Relaxed crystal structures

LaCuSn (P63/mmc), relaxed in r2SCAN:
{"group": "P6_3/mmc", "cell": {"a": 4.558, "c": 8.396}, "sites": [["La", "2a", 0, 0, 0], ["Cu", "2c", "1/3", "2/3", 0.25], ["Sn", "2d", "1/3", "2/3", 0.75]]}

CaZnSn (P63mc), relaxed in r2SCAN:
{"group": "P6_3mc", "cell": {"a": 4.644, "c": 7.579}, "sites": [["Ca", "2a", 0, 0, 0], ["Zn", "2b", "1/3", "2/3", 0.1883], ["Sn", "2b", "1/3", "2/3", 0.7803]]}

LaAgSn (P63mc), relaxed in r2SCAN:
{"group": "P6_3mc", "cell": {"a": 4.82, "c": 7.993}, "sites": [["La", "2a", 0, 0, 0], ["Ag", "2b", "1/3", "2/3", 0.2089], ["Sn", "2b", "1/3", "2/3", 0.78]]}

SrSn2 (P63mc), relaxed in r2SCAN:
{"group": "P6_3mc", "cell": {"a": 4.567, "c": 11.256}, "sites": [["Sn", "2a", 0, 0, 0], ["Sn", "2b", "1/3", "2/3", 0.1125], ["Sr", "2b", "1/3", "2/3", 0.7952]]}

CaSn2 (P63mc), relaxed in r2SCAN:
{"group": "P6_3mc", "cell": {"a": 4.486, "c": 10.628}, "sites": [["Sn", "2a", 0, 0, 0], ["Sn", "2b", "1/3", "2/3", 0.1236], ["Ca", "2b", "1/3", "2/3", 0.8021]]}

ScCuSn (P63mc), relaxed in HSE06:
{"group": "P6_3mc", "cell": {"a": 4.401, "c": 6.863}, "sites": [["Sc", "2a", 0, 0, 0], ["Cu", "2b", "1/3", "2/3", 0.1717], ["Sn", "2b", "1/3", "2/3", 0.7704]]}

LiYSn (P63mc), relaxed in HSE06:
{"group": "P6_3mc", "cell": {"a": 4.667, "c": 7.351}, "sites": [["Y", "2a", 0, 0, 0], ["Li", "2b", "1/3", "2/3", 0.2258], ["Sn", "2b", "1/3", "2/3", 0.7627]]}

YAuSn (P63mc), relaxed in r2SCAN:
{"group": "P6_3mc", "cell": {"a": 4.669, "c": 7.481}, "sites": [["Y", "2a", 0, 0, 0], ["Au", "2b", "1/3", "2/3", 0.1711], ["Sn", "2b", "1/3", "2/3", 0.775]]}

SrGaSn (P63mc), relaxed in HSE06:
{"group": "P6_3mc", "cell": {"a": 4.513, "c": 9.851}, "sites": [["Sr", "2a", 0, 0, 0], ["Ga", "2b", "1/3", "2/3", 0.2009], ["Sn", "2b", "1/3", "2/3", 0.7732]]}

SrInSn (P63mc), relaxed in HSE06:
{"group": "P6_3mc", "cell": {"a": 4.741, "c": 9.996}, "sites": [["Sr", "2a", 0, 0, 0], ["In", "2b", "1/3", "2/3", 0.2059], ["Sn", "2b", "1/3", "2/3", 0.7921]]}

BaInSn (P63mc), relaxed in HSE06:
{"group": "P6_3mc", "cell": {"a": 4.84, "c": 10.45}, "sites": [["Ba", "2a", 0, 0, 0], ["In", "2b", "1/3", "2/3", 0.2128], ["Sn", "2b", "1/3", "2/3", 0.7859]]}

SrTlSn (P63mc), relaxed in r2SCAN:
{"group": "P6_3mc", "cell": {"a": 4.843, "c": 9.749}, "sites": [["Sr", "2a", 0, 0, 0], ["Tl", "2b", "1/3", "2/3", 0.1926], ["Sn", "2b", "1/3", "2/3", 0.7948]]}
